Relaxed surfaces of PbBe4Te4Hf4 (C2/m)

Miller indices refer to the conventional cell with roughly a = 7.4 Å, b = 7.4 Å, c = 10.4 Å, beta = 100.2°. A slab's termination, or an adsorbate's site, needn't be the most stable one. Unless it was free, the lattice is the bulk crystal's, which may come from another functional.

A (001) slab (16 Be, 16 Hf, 4 Pb and 16 Te atoms), relaxed in r2SCAN+rVV10 with the first 22 atoms held:
52
Lattice="7.383 0 0 0 7.4614 0 0 0 32.8662" pbc="T T F"
Be 2.766 1.846 12.008
Be 6.458 1.885 12.008
Be 2.766 5.615 12.008
Be 6.458 5.577 12.008
Be 4.616 1.846 12.981
Be 0.925 1.885 12.981
Be 0.925 5.577 12.981
Be 4.616 5.615 12.981
Hf 2.758 0 13.822
Hf 6.464 0 13.781
Hf 2.772 3.731 13.781
Hf 6.45 3.731 13.822
Te 0.885 1.839 15.377
Te 4.576 1.892 15.377
Te 0.885 5.622 15.377
Te 4.576 5.57 15.377
Pb 6.047 0 17.49
Pb 2.355 3.731 17.49
Te 3.826 1.839 19.603
Te 0.134 1.892 19.603
Te 0.134 5.57 19.603
Te 3.826 5.622 19.603
Pb 4.609 7.453 7.749
Pb 4.638 3.718 7.763
Te 2.7 1.862 9.617
Te 6.537 1.865 9.618
Te 2.7 5.598 9.617
Te 6.534 5.594 9.618
Hf 4.621 -0.001 11.106
Hf 4.599 3.731 11.127
Hf 0.931 3.73 11.209
Hf 0.911 7.46 11.23
Hf 1.956 0 21.145
Hf 5.646 3.731 21.147
Hf 5.647 0 21.174
Hf 1.955 3.731 21.173
Be 0.099 1.858 21.99
Be 3.79 1.874 21.991
Be 0.099 5.604 21.99
Be 3.79 5.588 21.991
Be 1.947 1.854 22.975
Be 5.638 1.876 22.975
Be 1.947 5.607 22.975
Be 5.638 5.585 22.975
Hf 0.098 0 23.806
Hf 3.8 0 23.792
Hf 0.108 3.731 23.794
Hf 3.789 3.731 23.806
Te 1.945 1.863 25.354
Te 5.637 1.867 25.354
Te 1.945 5.599 25.354
Te 5.637 5.594 25.354

A (312) slab (24 Be, 24 Hf, 6 Pb and 24 Te atoms), relaxed in r2SCAN+rVV10 with the first 30 atoms held:
78
Lattice="11.7852 0 0 1.5496 12.3211 0 0 0 26.4867" pbc="T T F"
Hf 3.251 2.279 11.29
Te 7.718 9.446 11.341
Te 0.917 4.244 11.356
Hf 5.385 11.41 11.407
Be 9.166 1.594 11.777
Be 1.5 0.465 11.877
Hf 6.798 2.922 12.251
Te 4.41 4.918 12.29
Pb 1.968 7.529 12.296
Te 11.311 10.139 12.302
Hf 8.923 12.135 12.341
Be 0.887 2.271 12.715
Be 5.006 1.142 12.814
Hf 10.337 3.647 13.185
Te 3.019 10.814 13.236
Hf 10.921 0.457 13.302
Te 8.003 5.612 13.251
Be 4.466 2.962 13.672
Be 8.586 1.833 13.772
Hf 2.099 4.29 14.146
Hf 2.675 1.182 14.236
Te 11.496 6.286 14.185
Pb 9.054 8.897 14.191
Te 6.612 11.507 14.197
Be 7.972 3.639 14.61
Be 12.092 2.51 14.709
Hf 5.637 5.015 15.08
Te 3.304 6.98 15.145
Te 10.105 12.182 15.131
Hf 6.222 1.825 15.197
Te 8.883 9.305 6.993
Te 10.199 1.494 7.506
Hf 2.262 12.114 7.763
Be 8.278 11.405 8.047
Pb 10.4 5.548 8.318
Be 12.442 10.017 8.297
Te 2.114 2.193 8.38
Hf 4.402 0.284 8.608
Pb 7.757 6.966 8.576
Hf 6.499 9.679 8.664
Be 4.126 10.814 8.942
Be 11.681 11.862 8.862
Te 5.652 2.859 9.364
Te 12.153 7.991 9.363
Hf 7.938 0.987 9.49
Hf 9.993 10.103 9.631
Be 2.085 0.305 9.908
Be 7.74 11.469 10.015
Hf 11.475 1.592 10.312
Te 4.206 8.823 10.252
Te 9.155 3.608 10.44
Hf 1.84 10.838 10.445
Be 5.582 0.959 10.843
Be 11.242 12.1 10.92
Be 3.891 3.145 15.643
Be 11.565 4.325 15.566
Te 0.318 0.496 16.046
Hf 9.182 5.587 16.042
Hf 9.782 2.512 16.174
Te 6.816 7.602 16.234
Be 3.282 4.957 16.472
Be 7.387 3.799 16.578
Hf 1.029 6.322 16.856
Hf 1.535 3.117 16.996
Te 3.821 1.245 17.122
Te 10.655 8.434 17.124
Be 6.896 5.611 17.545
Be 11.126 4.564 17.625
Hf 4.523 6.746 17.823
Hf 5.07 3.821 17.878
Pb 3.265 9.46 17.911
Te 7.358 1.912 18.107
Be 10.366 6.408 18.189
Pb 12.407 10.877 18.168
Be 2.744 5.02 18.439
Hf 8.76 4.311 18.724
Te 11.059 2.611 18.98
Te 2.139 7.12 19.494
